Relaxed structures: Cmc21 ZrGeTe4(010) on Fm-3m SrF2(110)

1 cell of ZrGeTe4(010) on 2 of SrF2(110), with [100] along [1-10]; the film is strained by +4.1% and +2.2% in the plane and −2.5% along its normal. The learned potential PET-MAD placed the film on the substrate, for up to three pairs of terminations. DFT then relaxed up to 6 Å on each side of the interface, with the rest of the substrate held and the rest of the film rigid, and the same atoms of each slab alone.

The interface (36 F, 6 Ge, 18 Sr, 24 Te and 6 Zr atoms), relaxed in r2SCAN+rVV10:
90
Lattice="4.0827 0 0 0 11.5477 0 0 0 56" pbc="T T F"
F 2.042 1.354 7.272
F 2.042 4.419 7.264
F 2.042 7.128 7.272
F 2.042 10.193 7.264
Sr 0 0 7.4
Sr 0 5.774 7.4
Sr 2.04 2.887 9.224
Sr 2.04 8.661 9.224
F 0.001 1.447 9.312
F 0.001 4.326 9.31
F 0.001 7.221 9.312
F 0.001 10.1 9.31
Sr 4.082 0 11.348
F 2.042 1.446 11.314
F 2.042 4.326 11.313
Sr 4.082 5.774 11.348
F 2.042 7.22 11.314
F 2.042 10.1 11.313
F 0 1.444 13.37
Sr 2.041 2.887 13.37
F 0 4.33 13.37
F 0 7.217 13.37
Sr 2.041 8.661 13.37
F 0 10.104 13.37
Sr 0 0 15.411
F 2.041 1.444 15.411
F 2.041 4.33 15.411
Sr 0 5.774 15.411
F 2.041 7.217 15.411
F 2.041 10.104 15.411
F 0 1.444 17.452
Sr 2.041 2.887 17.452
F 0 4.33 17.452
F 0 7.217 17.452
Sr 2.041 8.661 17.452
F 0 10.104 17.452
F 2.045 1.435 19.486
F 2.038 4.334 19.483
Sr 4.079 5.78 19.466
F 2.035 7.229 19.5
F 2.043 10.098 19.509
Sr 0.002 11.542 19.476
F 0.011 1.44 21.498
F 4.078 4.309 21.468
F 4.065 7.223 21.503
Sr 2.044 2.879 21.562
Sr 2.033 8.664 21.598
F 0.003 10.12 21.553
Sr 4.057 5.717 23.405
Sr 0.035 0.053 23.462
F 2.073 1.366 23.508
F 2.017 4.379 23.505
F 1.99 7.098 23.485
F 2.068 10.178 23.624
Te 3.373 8.538 25.819
Te 3.434 6.089 27.017
Te 1.352 11.207 27.311
Zr 1.363 8.146 27.925
Te 1.361 3.28 28.903
Ge 3.401 0.128 29.045
Ge 1.363 5.88 29.731
Te 3.395 9.088 29.906
Zr 3.402 2.379 30.9
Te 3.405 5.436 31.438
Te 1.361 0.312 31.771
Te 1.362 2.723 33.06
Te 1.36 8.497 33.632
Te 1.361 6.083 34.919
Te 3.403 11.217 35.255
Zr 3.402 8.147 35.787
Te 3.402 3.243 36.823
Ge 1.36 0.072 36.983
Ge 3.404 5.84 37.633
Te 1.362 9.021 37.791
Zr 1.363 2.37 38.828
Te 1.363 5.436 39.36
Te 3.402 0.312 39.694
Te 3.404 2.723 40.983
Te 3.401 8.497 41.554
Te 3.403 6.083 42.841
Te 1.362 11.217 43.177
Zr 1.361 8.147 43.709
Te 1.365 3.266 44.685
Ge 3.401 0.077 44.888
Ge 1.366 5.859 45.524
Te 3.402 9.037 45.712
Zr 3.408 2.364 46.688
Te 3.407 5.451 47.245
Te 1.363 0.326 47.598
Te 1.369 2.789 48.78

The strained slab of Cmc21 ZrGeTe4(010) alone (6 Ge, 24 Te and 6 Zr atoms), relaxed in r2SCAN+rVV10:
36
Lattice="4.0827 0 0 0 11.5477 0 0 0 36" pbc="T T F"
Te 3.402 8.564 6.477
Te 3.401 6.118 7.673
Te 1.359 11.218 8.03
Zr 1.36 8.154 8.603
Te 1.358 3.277 9.595
Ge 3.4 0.123 9.751
Ge 1.359 5.884 10.412
Te 3.401 9.069 10.592
Zr 3.399 2.38 11.59
Te 3.4 5.448 12.128
Te 1.357 0.324 12.461
Te 1.358 2.735 13.75
Te 1.355 8.509 14.321
Te 1.357 6.095 15.608
Te 3.399 11.229 15.945
Zr 3.398 8.159 16.476
Te 3.398 3.255 17.512
Ge 1.356 0.084 17.673
Ge 3.4 5.852 18.322
Te 1.357 9.033 18.481
Zr 1.359 2.382 19.518
Te 1.359 5.448 20.05
Te 3.398 0.324 20.383
Te 3.399 2.735 21.672
Te 3.397 8.509 22.243
Te 3.398 6.095 23.53
Te 1.358 11.229 23.867
Zr 1.357 8.159 24.398
Te 1.36 3.278 25.375
Ge 3.397 0.089 25.578
Ge 1.361 5.871 26.213
Te 3.397 9.049 26.401
Zr 3.403 2.375 27.377
Te 3.402 5.463 27.934
Te 1.359 0.338 28.287
Te 1.365 2.801 29.469
